Relaxed structures from a DFT study of interstitial H at the 30° Shockley partial in Ge (Fd-3m)

They can include metastable forms and reference structures, such as a clean host or a free molecule. Learned potentials proposed many of the starting structures, and made any amorphous part.

The defect in the dipole's cell (Ge576H, charge -1), relaxed in r2SCAN:
577
Lattice="21.4749 -19.7064 0.976 20.3655 19.7064 -0.8394 0 0 16.0607" pbc="T T T"
Ge 12.514 9.426 -0.333
Ge 28.772 10.252 -0.278
Ge 17.225 6.145 -0.16
Ge 26.497 6.958 -0.186
Ge 26.473 9.408 -0.197
Ge 14.855 10.237 -0.214
Ge 14.88 12.706 -0.188
Ge 17.28 3.687 -0.091
Ge 24.25 3.683 -0.073
Ge 24.191 6.137 -0.133
Ge 19.547 6.958 -0.131
Ge 19.526 9.417 -0.147
Ge 21.847 10.234 -0.143
Ge 21.853 12.692 -0.113
Ge 17.221 13.518 -0.123
Ge 24.169 13.513 -0.141
Ge 24.205 15.97 -0.075
Ge 21.946 2.86 -0.048
Ge 17.28 15.98 -0.042
Ge 19.621 16.809 -0.021
Ge 19.746 -0.416 0.091
Ge 15.198 0.405 0.076
Ge 22.045 0.404 0.071
Ge 12.934 -0.43 0.155
Ge 12.969 -2.901 0.287
Ge 26.888 -2.854 0.274
Ge 29.334 -6.939 0.428
Ge 10.747 -6.303 0.46
Ge 31.671 -6.079 0.53
Ge 10.741 -3.897 0.459
Ge 31.678 -3.58 0.472
Ge 8.409 -7.023 0.585
Ge 6.142 -2.894 0.703
Ge 34.069 -2.85 0.866
Ge 6.203 -0.408 0.878
Ge 3.947 0.429 0.977
Ge 41.289 -0.424 1.118
Ge 39.002 0.413 1.179
Ge 4.232 2.888 1.203
Ge 34.406 -0.418 1.291
Ge 32.239 0.646 1.268
Ge 6.602 3.689 1.282
Ge 6.648 6.157 1.369
Ge 34.58 3.772 1.478
Ge 34.589 6.209 1.53
Ge 8.997 6.944 1.581
Ge 11.346 10.277 1.644
Ge 32.273 3.034 1.676
Ge 13.712 6.138 1.749
Ge 29.959 7.008 1.676
Ge 29.943 9.446 1.7
Ge 9.6 -0.653 1.795
Ge 11.435 2.811 1.755
Ge 13.755 3.672 1.834
Ge 27.67 6.144 1.809
Ge 16.041 6.96 1.831
Ge 16.029 9.424 1.81
Ge 25.315 10.225 1.821
Ge 25.314 12.675 1.846
Ge 18.46 2.862 1.941
Ge 25.429 2.864 1.934
Ge 20.774 3.679 1.947
Ge 27.728 3.688 1.866
Ge 20.715 6.136 1.886
Ge 23.029 6.953 1.875
Ge 23.004 9.408 1.86
Ge 18.359 10.237 1.857
Ge 18.374 12.699 1.888
Ge 20.701 13.518 1.904
Ge 25.552 0.408 2.036
Ge 20.753 15.977 1.979
Ge 23.076 16.807 1.957
Ge 16.287 -0.42 2.136
Ge 23.253 -0.416 2.072
Ge 30.185 -0.369 2.056
Ge 11.748 0.384 2.135
Ge 18.586 0.407 2.095
Ge 18.759 -16.818 2.193
Ge 21.083 -15.987 2.172
Ge 21.136 -13.527 2.247
Ge 21.071 -3.689 2.212
Ge 16.421 -2.876 2.227
Ge 23.383 -2.87 2.218
Ge 16.527 -12.685 2.3
Ge 23.463 -12.706 2.264
Ge 16.527 -10.236 2.329
Ge 23.482 -10.243 2.296
Ge 18.837 -9.418 2.291
Ge 25.812 -9.426 2.345
Ge 18.814 -6.964 2.28
Ge 25.806 -6.96 2.325
Ge 14.172 -6.167 2.347
Ge 21.126 -6.145 2.27
Ge 14.129 -3.712 2.292
Ge 28.102 -3.659 2.324
Ge 28.135 -6.13 2.406
Ge 9.582 -3.011 2.434
Ge 30.432 -2.807 2.416
Ge 30.493 -10.275 2.513
Ge 11.895 -9.463 2.456
Ge 11.882 -7.025 2.48
Ge 32.839 -6.941 2.581
Ge 7.255 -6.217 2.612
Ge 7.277 -3.778 2.655
Ge 35.191 -6.165 2.786
Ge 7.578 0.376 2.802
Ge 35.235 -3.7 2.878
Ge 37.6 -2.891 2.948
Ge 2.833 -0.426 2.978
Ge 0.55 0.416 3.04
Ge 37.846 -0.427 3.174
Ge 35.576 0.398 3.317
Ge 7.801 2.825 3.271
Ge 35.676 2.884 3.452
Ge 10.176 6.083 3.626
Ge 33.429 6.999 3.562
Ge 10.172 3.586 3.687
Ge 31.145 3.81 3.727
Ge 31.107 6.232 3.671
Ge 12.511 6.942 3.728
Ge 12.514 9.427 3.682
Ge 28.789 10.237 3.734
Ge 26.51 6.96 3.824
Ge 26.48 9.412 3.816
Ge 14.852 10.243 3.805
Ge 14.871 12.715 3.834
Ge 14.95 2.854 3.886
Ge 28.892 2.875 3.873
Ge 17.273 3.679 3.926
Ge 24.261 3.68 3.937
Ge 17.219 6.139 3.856
Ge 24.202 6.136 3.879
Ge 19.542 6.955 3.884
Ge 19.526 9.415 3.866
Ge 21.846 10.234 3.87
Ge 21.86 12.693 3.898
Ge 17.212 13.522 3.898
Ge 24.179 13.513 3.87
Ge 24.226 15.973 3.934
Ge 21.956 2.861 3.964
Ge 17.264 15.984 3.98
Ge 19.603 16.809 4
Ge 19.793 -0.415 4.093
Ge 26.705 -0.401 4.07
Ge 15.073 0.402 4.123
Ge 22.09 0.406 4.072
Ge 29.005 0.415 4.074
Ge 22.218 -16.817 4.171
Ge 17.619 -15.987 4.226
Ge 24.558 -15.986 4.195
Ge 17.595 -3.697 4.234
Ge 24.57 -3.69 4.248
Ge 19.897 -2.87 4.207
Ge 12.767 -0.456 4.233
Ge 17.663 -13.529 4.291
Ge 24.619 -13.525 4.275
Ge 19.98 -12.705 4.264
Ge 26.958 -12.712 4.341
Ge 19.992 -10.245 4.296
Ge 15.365 -9.427 4.348
Ge 22.312 -9.426 4.3
Ge 15.345 -6.976 4.341
Ge 22.296 -6.966 4.286
Ge 17.65 -6.151 4.288
Ge 24.618 -6.15 4.316
Ge 12.971 -2.904 4.309
Ge 26.885 -2.854 4.291
Ge 13.067 -10.275 4.429
Ge 26.986 -10.242 4.367
Ge 29.335 -6.941 4.443
Ge 29.325 -9.425 4.49
Ge 10.7 -6.175 4.484
Ge 31.671 -6.078 4.548
Ge 10.684 -3.712 4.491
Ge 31.686 -3.584 4.499
Ge 8.406 -7.023 4.601
Ge 6.185 -2.925 4.708
Ge 6.4 -0.457 4.823
Ge 32.18 0.594 4.777
Ge 34.075 -2.83 4.877
Ge 4.099 0.408 4.94
Ge 41.219 -0.424 5.166
Ge 38.93 0.412 5.237
Ge 4.254 2.878 5.206
Ge 34.333 -0.388 5.283
Ge 6.615 3.681 5.277
Ge 6.657 6.152 5.373
Ge 34.553 3.756 5.486
Ge 34.58 6.194 5.548
Ge 9.002 6.943 5.591
Ge 32.289 2.882 5.655
Ge 29.966 6.993 5.718
Ge 29.947 9.434 5.728
Ge 11.346 10.277 5.66
Ge 11.404 2.794 5.784
Ge 13.701 6.126 5.768
Ge 27.668 6.147 5.828
Ge 16.034 6.951 5.846
Ge 16.027 9.417 5.822
Ge 25.314 10.221 5.834
Ge 13.738 3.654 5.854
Ge 27.721 3.693 5.876
Ge 20.717 6.136 5.897
Ge 23.03 6.952 5.884
Ge 23.003 9.406 5.872
Ge 18.359 10.233 5.87
Ge 18.379 12.695 5.898
Ge 25.309 12.671 5.865
Ge 20.706 13.516 5.914
Ge 18.465 2.862 5.952
Ge 25.425 2.862 5.953
Ge 20.777 3.68 5.957
Ge 20.761 15.976 5.984
Ge 23.086 16.808 5.962
Ge 16.323 -0.422 6.101
Ge 23.24 -0.417 6.106
Ge 30.321 -0.342 6.074
Ge 18.612 0.408 6.075
Ge 25.537 0.405 6.071
Ge 18.746 -16.819 6.216
Ge 21.072 -15.986 6.193
Ge 21.068 -3.691 6.228
Ge 16.425 -2.878 6.233
Ge 23.38 -2.872 6.233
Ge 21.129 -13.527 6.265
Ge 16.52 -12.693 6.314
Ge 23.456 -12.703 6.282
Ge 16.523 -10.242 6.346
Ge 23.479 -10.242 6.312
Ge 18.834 -9.421 6.309
Ge 18.811 -6.966 6.299
Ge 25.804 -6.962 6.34
Ge 21.124 -6.148 6.287
Ge 14.134 -3.716 6.313
Ge 28.104 -3.664 6.336
Ge 11.575 0.357 6.257
Ge 11.897 -9.471 6.44
Ge 25.809 -9.427 6.362
Ge 11.886 -7.033 6.441
Ge 14.177 -6.171 6.354
Ge 28.133 -6.133 6.419
Ge 30.425 -2.79 6.426
Ge 30.494 -10.276 6.526
Ge 32.837 -6.943 6.596
Ge 7.248 -6.223 6.632
Ge 9.549 -3 6.582
Ge 7.255 -3.787 6.703
Ge 35.181 -6.147 6.81
Ge 35.221 -3.674 6.898
Ge 2.896 -0.423 6.931
Ge 7.396 0.415 6.923
Ge 37.586 -2.882 6.974
Ge 0.608 0.416 7.004
Ge 37.743 -0.414 7.24
Ge 9.531 -0.647 7.256
Ge 35.437 0.438 7.345
Ge 7.766 2.848 7.304
Ge 35.653 2.905 7.471
Ge 10.167 6.088 7.644
Ge 33.424 7.005 7.578
Ge 10.155 3.593 7.708
Ge 31.159 3.705 7.697
Ge 31.129 6.161 7.7
Ge 12.506 6.942 7.744
Ge 12.515 9.425 7.695
Ge 28.775 10.244 7.741
Ge 26.499 6.958 7.838
Ge 26.474 9.408 7.831
Ge 14.855 10.239 7.816
Ge 14.88 12.71 7.838
Ge 14.965 2.854 7.897
Ge 28.872 2.885 7.892
Ge 17.28 3.686 7.938
Ge 24.25 3.681 7.95
Ge 17.226 6.144 7.868
Ge 24.192 6.136 7.894
Ge 19.548 6.957 7.897
Ge 19.527 9.416 7.881
Ge 21.847 10.233 7.884
Ge 21.854 12.691 7.914
Ge 17.221 13.519 7.906
Ge 24.17 13.512 7.886
Ge 29.026 0.431 8.006
Ge 21.946 2.859 7.979
Ge 17.282 15.981 7.982
Ge 24.207 15.97 7.952
Ge 19.623 16.808 8.009
Ge 19.749 -0.417 8.115
Ge 26.733 -0.411 8.085
Ge 15.198 0.404 8.104
Ge 22.049 0.403 8.09
Ge 22.232 -16.817 8.177
Ge 17.608 -15.987 8.247
Ge 24.57 -15.989 8.198
Ge 19.889 -2.872 8.223
Ge 12.934 -0.43 8.184
Ge 17.657 -13.528 8.309
Ge 24.624 -13.527 8.282
Ge 19.975 -12.706 8.282
Ge 19.992 -10.247 8.312
Ge 22.311 -9.426 8.317
Ge 22.297 -6.967 8.302
Ge 17.638 -6.15 8.305
Ge 24.619 -6.149 8.33
Ge 17.586 -3.694 8.251
Ge 24.566 -3.69 8.263
Ge 12.969 -2.902 8.317
Ge 26.886 -2.864 8.302
Ge 26.965 -12.722 8.351
Ge 13.048 -10.253 8.447
Ge 26.987 -10.249 8.38
Ge 15.358 -9.432 8.365
Ge 15.333 -6.981 8.359
Ge 29.324 -9.43 8.505
Ge 29.328 -6.946 8.459
Ge 10.747 -6.305 8.488
Ge 10.741 -3.898 8.489
Ge 31.663 -3.596 8.504
Ge 8.411 -7.029 8.61
Ge 31.664 -6.09 8.566
Ge 6.142 -2.893 8.729
Ge 34.035 -2.826 8.908
Ge 6.206 -0.407 8.903
Ge 3.952 0.43 9
Ge 41.3 -0.426 9.143
Ge 39.016 0.414 9.198
Ge 4.234 2.888 9.231
Ge 6.603 3.689 9.311
Ge 34.252 -0.374 9.372
Ge 6.648 6.157 9.399
Ge 34.559 3.761 9.522
Ge 34.579 6.201 9.566
Ge 8.997 6.943 9.611
Ge 29.952 7.018 9.7
Ge 29.939 9.454 9.727
Ge 11.348 10.272 9.675
Ge 9.6 -0.653 9.823
Ge 11.435 2.811 9.784
Ge 32.25 3.002 9.754
Ge 13.713 6.137 9.779
Ge 27.663 6.155 9.84
Ge 16.031 9.422 9.836
Ge 25.315 10.225 9.848
Ge 13.755 3.671 9.864
Ge 27.708 3.702 9.896
Ge 20.714 6.136 9.914
Ge 16.043 6.958 9.859
Ge 23.028 6.954 9.901
Ge 23.003 9.408 9.888
Ge 18.361 10.235 9.885
Ge 18.378 12.696 9.914
Ge 25.314 12.676 9.874
Ge 20.705 13.516 9.932
Ge 18.46 2.862 9.97
Ge 25.415 2.867 9.964
Ge 20.773 3.68 9.974
Ge 20.759 15.974 10.005
Ge 23.081 16.806 9.986
Ge 23.233 -0.418 10.101
Ge 30.08 -0.389 10.077
Ge 18.585 0.407 10.12
Ge 25.524 0.409 10.061
Ge 18.765 -16.818 10.222
Ge 21.086 -15.986 10.202
Ge 21.066 -3.691 10.242
Ge 23.377 -2.872 10.248
Ge 16.286 -0.42 10.164
Ge 11.748 0.384 10.164
Ge 21.137 -13.527 10.276
Ge 16.52 -12.691 10.334
Ge 23.463 -12.708 10.294
Ge 23.48 -10.246 10.326
Ge 18.833 -9.421 10.322
Ge 18.811 -6.967 10.31
Ge 21.123 -6.148 10.3
Ge 14.129 -3.712 10.322
Ge 16.421 -2.876 10.256
Ge 16.522 -10.241 10.361
Ge 25.809 -9.431 10.375
Ge 25.799 -6.967 10.356
Ge 14.172 -6.166 10.376
Ge 28.127 -6.143 10.438
Ge 28.084 -3.676 10.356
Ge 30.406 -2.817 10.439
Ge 32.235 0.648 10.402
Ge 30.493 -10.276 10.543
Ge 11.894 -9.462 10.485
Ge 11.881 -7.023 10.51
Ge 9.582 -3.01 10.462
Ge 32.843 -6.949 10.607
Ge 7.254 -6.216 10.635
Ge 7.276 -3.777 10.681
Ge 35.193 -6.16 10.813
Ge 7.577 0.375 10.831
Ge 35.237 -3.691 10.894
Ge 37.609 -2.895 10.975
Ge 2.848 -0.428 11.002
Ge 0.571 0.417 11.059
Ge 37.89 -0.434 11.196
Ge 35.627 0.395 11.299
Ge 7.801 2.824 11.301
Ge 35.695 2.882 11.476
Ge 33.426 7.007 11.595
Ge 10.172 3.585 11.717
Ge 31.099 3.885 11.729
Ge 10.176 6.082 11.656
Ge 31.086 6.293 11.716
Ge 12.516 9.424 11.712
Ge 12.512 6.939 11.758
Ge 26.476 9.419 11.847
Ge 14.855 10.239 11.831
Ge 28.781 10.252 11.757
Ge 14.951 2.855 11.916
Ge 28.866 2.89 11.902
Ge 17.22 6.139 11.885
Ge 24.196 6.14 11.909
Ge 19.543 6.955 11.914
Ge 26.501 6.968 11.855
Ge 19.526 9.415 11.896
Ge 21.847 10.233 11.9
Ge 14.878 12.71 11.856
Ge 21.861 12.693 11.929
Ge 17.219 13.515 11.925
Ge 24.18 13.513 11.9
Ge 28.891 0.417 12.045
Ge 21.948 2.862 11.995
Ge 17.274 3.679 11.956
Ge 24.251 3.685 11.968
Ge 17.275 15.976 12.003
Ge 24.227 15.973 11.965
Ge 19.613 16.806 12.026
Ge 19.782 -0.414 12.123
Ge 26.626 -0.412 12.113
Ge 22.075 0.407 12.101
Ge 22.225 -16.816 12.199
Ge 24.563 -15.985 12.224
Ge 19.894 -2.87 12.238
Ge 15.075 0.402 12.153
Ge 17.632 -15.983 12.254
Ge 17.668 -13.525 12.321
Ge 24.621 -13.524 12.304
Ge 19.983 -12.703 12.294
Ge 19.992 -10.244 12.326
Ge 22.312 -9.426 12.331
Ge 22.292 -6.968 12.317
Ge 17.649 -6.151 12.319
Ge 24.614 -6.153 12.347
Ge 17.593 -3.697 12.264
Ge 24.558 -3.694 12.28
Ge 12.971 -2.902 12.339
Ge 26.872 -2.86 12.322
Ge 12.767 -0.454 12.263
Ge 26.96 -12.712 12.372
Ge 26.987 -10.242 12.398
Ge 15.364 -9.424 12.379
Ge 15.344 -6.974 12.372
Ge 13.066 -10.267 12.461
Ge 29.326 -9.428 12.521
Ge 29.335 -6.943 12.474
Ge 10.699 -6.171 12.513
Ge 10.683 -3.709 12.521
Ge 31.685 -3.595 12.514
Ge 8.402 -7.011 12.628
Ge 31.674 -6.089 12.574
Ge 6.186 -2.926 12.738
Ge 34.078 -2.851 12.905
Ge 6.402 -0.458 12.855
Ge 4.101 0.408 12.973
Ge 32.291 0.642 12.974
Ge 41.256 -0.427 13.184
Ge 38.983 0.416 13.243
Ge 4.256 2.878 13.237
Ge 34.442 -0.415 13.288
Ge 6.617 3.681 13.308
Ge 6.658 6.152 13.404
Ge 34.583 3.769 13.506
Ge 32.282 3.001 13.644
Ge 34.589 6.207 13.578
Ge 9.003 6.942 13.622
Ge 29.938 7.044 13.748
Ge 11.348 10.275 13.69
Ge 11.404 2.793 13.815
Ge 13.702 6.125 13.8
Ge 29.934 9.473 13.758
Ge 13.738 3.653 13.885
Ge 27.709 3.7 13.912
Ge 20.716 6.137 13.929
Ge 27.658 6.156 13.858
Ge 16.035 6.95 13.876
Ge 23.029 6.953 13.917
Ge 16.028 9.416 13.852
Ge 23.002 9.407 13.905
Ge 18.36 10.232 13.901
Ge 25.313 10.224 13.867
Ge 18.38 12.694 13.93
Ge 25.308 12.673 13.898
Ge 20.707 13.516 13.945
Ge 30.231 -0.353 13.98
Ge 18.464 2.864 13.984
Ge 25.413 2.869 13.985
Ge 20.775 3.681 13.991
Ge 20.762 15.976 14.016
Ge 23.088 16.808 13.994
Ge 16.322 -0.421 14.133
Ge 23.211 -0.418 14.14
Ge 18.61 0.409 14.109
Ge 25.496 0.412 14.112
Ge 18.761 -16.816 14.241
Ge 21.084 -15.983 14.222
Ge 21.135 -13.524 14.294
Ge 16.528 -12.685 14.343
Ge 23.461 -12.7 14.312
Ge 23.482 -10.238 14.342
Ge 18.836 -9.419 14.339
Ge 18.81 -6.965 14.33
Ge 21.122 -6.147 14.318
Ge 14.134 -3.713 14.343
Ge 21.064 -3.691 14.26
Ge 16.425 -2.877 14.264
Ge 23.374 -2.872 14.267
Ge 11.575 0.357 14.288
Ge 16.525 -10.236 14.376
Ge 25.813 -9.422 14.393
Ge 25.808 -6.956 14.37
Ge 14.177 -6.167 14.384
Ge 28.139 -6.126 14.45
Ge 28.103 -3.653 14.367
Ge 30.437 -2.79 14.437
Ge 11.895 -9.462 14.471
Ge 11.885 -7.026 14.472
Ge 30.495 -10.277 14.557
Ge 32.841 -6.944 14.625
Ge 9.549 -2.999 14.613
Ge 7.247 -6.221 14.665
Ge 7.254 -3.785 14.735
Ge 35.191 -6.164 14.833
Ge 35.238 -3.698 14.921
Ge 37.601 -2.891 14.995
Ge 2.898 -0.423 14.967
Ge 0.61 0.416 15.04
Ge 7.394 0.414 14.957
Ge 37.816 -0.423 15.228
Ge 9.53 -0.647 15.29
Ge 35.538 0.422 15.347
Ge 7.765 2.847 15.335
Ge 35.668 2.898 15.492
Ge 33.428 7.016 15.606
Ge 10.154 3.593 15.739
Ge 31.148 3.77 15.716
Ge 10.167 6.087 15.676
Ge 31.116 6.21 15.703
H 31.989 0.638 15.782
Ge 12.506 6.942 15.775
Ge 14.965 2.854 15.929
Ge 28.883 2.878 15.908
Ge 29.032 0.418 16.026
Ge 26.729 -0.403 16.094
Ge 22.233 -16.817 16.209
Ge 24.572 -15.988 16.23
Ge 17.619 -15.985 16.271
Ge 17.663 -13.525 16.337
Ge 24.626 -13.526 16.313
Ge 19.981 -12.703 16.311
Ge 19.994 -10.244 16.342
Ge 22.314 -9.424 16.347
Ge 22.299 -6.965 16.332
Ge 17.64 -6.148 16.336
Ge 17.587 -3.692 16.282
Ge 24.569 -3.687 16.293
Ge 19.889 -2.871 16.255
Ge 26.967 -12.719 16.382
Ge 26.99 -10.246 16.411
Ge 15.361 -9.426 16.395
Ge 15.334 -6.976 16.389
Ge 24.621 -6.147 16.361
Ge 13.051 -10.245 16.475
Ge 29.327 -9.426 16.535
